Relaxed structures: Co(0001) on CaMoO4(001) (scheelite structure)

The metal film is strained to fit the substrate, and the learned potential PET-MAD placed it. DFT then relaxed the substrate's upper half and the film's two nearest planes, with the rest of the film rigid.

The interface (12 Ca, 60 Co, 12 Mo and 48 O atoms), relaxed in r2SCAN+rVV10:
132
Lattice="5.202 5.202 0 -10.404 5.202 0 0 0 29.0089" pbc="T T F"
O -0.864 1.443 5.5
O -4.335 3.759 5.501
O 0.867 3.76 5.501
O -6.066 6.645 5.5
O -0.864 6.645 5.5
O -4.335 8.961 5.501
Mo -5.2 2.601 6.484
Mo 0.002 2.601 6.484
Ca -7.802 5.202 6.517
Ca -2.599 5.202 6.517
Ca 2.602 5.202 6.517
Mo -5.2 7.803 6.484
O 1.293 1.712 7.385
O -6.492 3.489 7.385
O -1.29 3.489 7.385
O -3.909 6.914 7.385
O 1.293 6.915 7.385
O -6.492 8.691 7.385
O -1.25 0.84 8.304
O -3.95 4.361 8.304
O 1.252 4.361 8.304
O -6.452 6.042 8.304
O -1.25 6.042 8.304
O -3.95 9.563 8.304
Ca -2.6 2.601 9.239
Ca 2.602 2.601 9.239
Ca -2.6 7.803 9.239
Mo 0.001 -0.001 9.254
Mo -5.201 5.202 9.254
Mo 0.001 5.201 9.254
O 0.794 1.262 10.218
O -5.996 3.94 10.218
O -0.794 3.94 10.218
O -4.408 6.464 10.218
O 0.794 6.464 10.218
O -5.996 9.142 10.218
O -1.797 1.307 11.117
O -3.414 3.901 11.113
O 1.773 3.913 11.098
O -7.003 6.494 11.142
O -1.79 6.482 11.114
O -3.419 9.109 11.119
Mo -7.822 5.198 12.044
Mo -2.616 5.199 12.027
Mo 2.589 5.203 12.009
Ca -0.019 2.602 12.142
Ca -5.215 7.799 12.143
Ca 0.001 7.798 12.132
O -6.572 4.404 13.013
O -1.39 4.402 13.029
O 3.853 4.413 12.955
O -9.09 5.969 13.008
O -3.902 5.971 12.964
O 1.348 5.973 13.012
O 1.184 3.308 14.105
O -1.277 7.027 14.059
O -1.34 1.842 14.242
O -3.912 3.363 14.227
O -6.588 6.991 14.239
O -3.915 8.575 14.18
Ca -5.258 5.181 14.794
Ca -0.013 5.197 14.769
Ca 5.174 5.191 14.775
Mo -2.6 7.715 15.049
Mo 2.505 2.643 15.117
Mo -2.621 2.621 15.208
O 3.359 4.158 15.627
O -3.468 6.241 15.643
O -6.893 3.97 15.924
O -1.638 4.05 16.021
O -8.829 6.367 16.006
O 1.627 6.368 15.968
Co -7.791 5.179 17.381
Co 3.664 4.11 17.54
Co 0.546 7.198 17.52
Co -1.943 7.981 17.509
Co -2.273 1.339 17.59
Co 1.879 2.429 17.57
Co -0.575 3.125 17.566
Co -2.996 3.833 17.592
Co -3.715 6.238 17.558
Co 0.174 0.72 17.677
Co -5.414 4.411 17.739
Co 1.215 4.815 17.687
Co -1.252 5.59 17.668
Co -6.076 6.904 17.72
Co -4.392 8.649 17.71
Co -0.874 1.696 19.543
Co -3.293 2.376 19.5
Co 0.867 3.397 19.532
Co -1.558 4.095 19.549
Co -3.986 4.8 19.548
Co 2.631 5.138 19.543
Co 0.177 5.829 19.548
Co -2.289 6.551 19.528
Co -7.116 7.947 19.547
Co -2.934 8.979 19.509
Co -5.722 3.003 19.57
Co -6.443 5.491 19.559
Co -8.81 6.177 19.554
Co -4.67 7.219 19.591
Co -5.383 9.674 19.557
Co 0.118 0.682 21.577
Co -2.309 1.375 21.577
Co 1.852 2.416 21.577
Co -0.575 3.109 21.577
Co -3.003 3.803 21.577
Co 3.586 4.15 21.577
Co -5.43 4.497 21.577
Co 1.159 4.843 21.577
Co -7.858 5.19 21.577
Co -1.269 5.537 21.577
Co -3.696 6.231 21.577
Co -6.124 6.924 21.577
Co 0.465 7.271 21.577
Co -1.962 7.964 21.577
Co -4.39 8.658 21.577
Co -0.922 1.722 23.58
Co -3.35 2.416 23.58
Co -5.777 3.109 23.58
Co 0.812 3.456 23.58
Co -1.616 4.15 23.58
Co -4.043 4.843 23.58
Co 2.546 5.19 23.58
Co -6.471 5.537 23.58
Co 0.118 5.884 23.58
Co -8.898 6.231 23.58
Co -2.309 6.577 23.58
Co -4.737 7.271 23.58
Co -7.164 7.965 23.58
Co -3.003 9.005 23.58
Co -5.43 9.698 23.58

The substrate's slab alone (12 Ca, 12 Mo and 48 O atoms), relaxed in r2SCAN+rVV10:
72
Lattice="5.202 5.202 0 -10.404 5.202 0 0 0 29.0089" pbc="T T F"
O -0.864 1.443 5.5
O -4.335 3.759 5.501
O 0.867 3.76 5.501
O -6.066 6.645 5.5
O -0.864 6.645 5.5
O -4.335 8.961 5.501
Mo -5.2 2.601 6.484
Mo 0.002 2.601 6.484
Ca -7.802 5.202 6.517
Ca -2.599 5.202 6.517
Ca 2.602 5.202 6.517
Mo -5.2 7.803 6.484
O 1.293 1.712 7.385
O -6.492 3.489 7.385
O -1.29 3.489 7.385
O -3.909 6.914 7.385
O 1.293 6.915 7.385
O -6.492 8.691 7.385
O -1.25 0.84 8.304
O -3.95 4.361 8.304
O 1.252 4.361 8.304
O -6.452 6.042 8.304
O -1.25 6.042 8.304
O -3.95 9.563 8.304
Ca -2.6 2.601 9.239
Ca 2.602 2.601 9.239
Ca -2.6 7.803 9.239
Mo 0.001 -0.001 9.254
Mo -5.201 5.202 9.254
Mo 0.001 5.201 9.254
O 0.794 1.262 10.218
O -5.996 3.94 10.218
O -0.794 3.94 10.218
O -4.408 6.464 10.218
O 0.794 6.464 10.218
O -5.996 9.142 10.218
O -1.8 1.24 11.126
O -3.403 3.962 11.125
O 1.799 3.962 11.125
O -7.002 6.442 11.126
O -1.8 6.442 11.126
O -3.403 9.164 11.125
Ca -5.201 2.601 12.098
Ca 0.001 2.601 12.098
Mo -7.803 5.202 12.104
Mo -2.6 5.202 12.104
Mo 2.602 5.201 12.104
Ca -5.201 7.803 12.098
O -6.55 4.348 13.044
O -1.348 4.347 13.044
O 3.854 4.347 13.044
O -9.054 6.056 13.045
O -3.852 6.056 13.045
O 1.35 6.056 13.045
O -1.313 1.703 13.953
O -3.886 3.499 13.951
O 1.316 3.499 13.951
O -6.515 6.905 13.953
O -1.313 6.905 13.953
O -3.886 8.701 13.951
Ca 0.001 0 14.825
Ca -5.201 5.202 14.825
Ca 0.001 5.202 14.825
Mo -2.6 2.601 14.852
Mo 2.602 2.601 14.852
Mo -2.6 7.803 14.852
O -6.932 3.753 15.838
O -1.73 3.753 15.838
O 3.472 3.753 15.838
O -8.673 6.653 15.838
O -3.471 6.653 15.838
O 1.731 6.653 15.838

The strained film alone (60 Co atoms), relaxed in r2SCAN+rVV10:
60
Lattice="5.202 5.202 0 -10.404 5.202 0 0 0 29.0089" pbc="T T F"
Co 0.246 1.141 18.199
Co -2.181 1.834 18.198
Co -4.609 2.528 18.199
Co 1.98 2.874 18.199
Co -0.447 3.568 18.198
Co -2.875 4.262 18.198
Co 3.714 4.608 18.199
Co -5.302 4.955 18.198
Co 1.287 5.302 18.199
Co -7.73 5.649 18.199
Co -1.141 5.996 18.199
Co -3.568 6.689 18.199
Co -5.996 7.383 18.199
Co -1.834 8.423 18.198
Co -4.262 9.117 18.199
Co -0.77 2.156 20.108
Co -3.197 2.85 20.108
Co -5.625 3.544 20.108
Co 0.964 3.89 20.108
Co -8.052 4.237 20.108
Co -1.463 4.584 20.108
Co -3.891 5.278 20.108
Co 2.698 5.624 20.108
Co -6.318 5.971 20.108
Co 0.271 6.318 20.108
Co -8.746 6.665 20.108
Co -2.157 7.012 20.108
Co -4.584 7.705 20.108
Co -7.012 8.399 20.108
Co -5.278 10.133 20.108
Co 0.241 1.141 22.133
Co -2.186 1.834 22.133
Co -4.614 2.528 22.133
Co 1.975 2.875 22.133
Co -0.452 3.568 22.133
Co -2.88 4.262 22.133
Co 3.709 4.609 22.133
Co -5.307 4.955 22.133
Co 1.282 5.302 22.133
Co -7.735 5.649 22.133
Co -1.146 5.996 22.133
Co -3.573 6.689 22.133
Co -6.001 7.383 22.133
Co -1.839 8.423 22.133
Co -4.267 9.117 22.133
Co -0.799 2.181 24.137
Co -3.227 2.875 24.137
Co -5.654 3.568 24.137
Co 0.935 3.915 24.137
Co -8.082 4.262 24.137
Co -1.492 4.609 24.137
Co -3.92 5.302 24.137
Co 2.669 5.649 24.137
Co -6.348 5.996 24.137
Co 0.242 6.343 24.137
Co -8.775 6.689 24.137
Co -2.186 7.036 24.137
Co -4.614 7.73 24.137
Co -7.041 8.424 24.137
Co -5.307 10.158 24.137
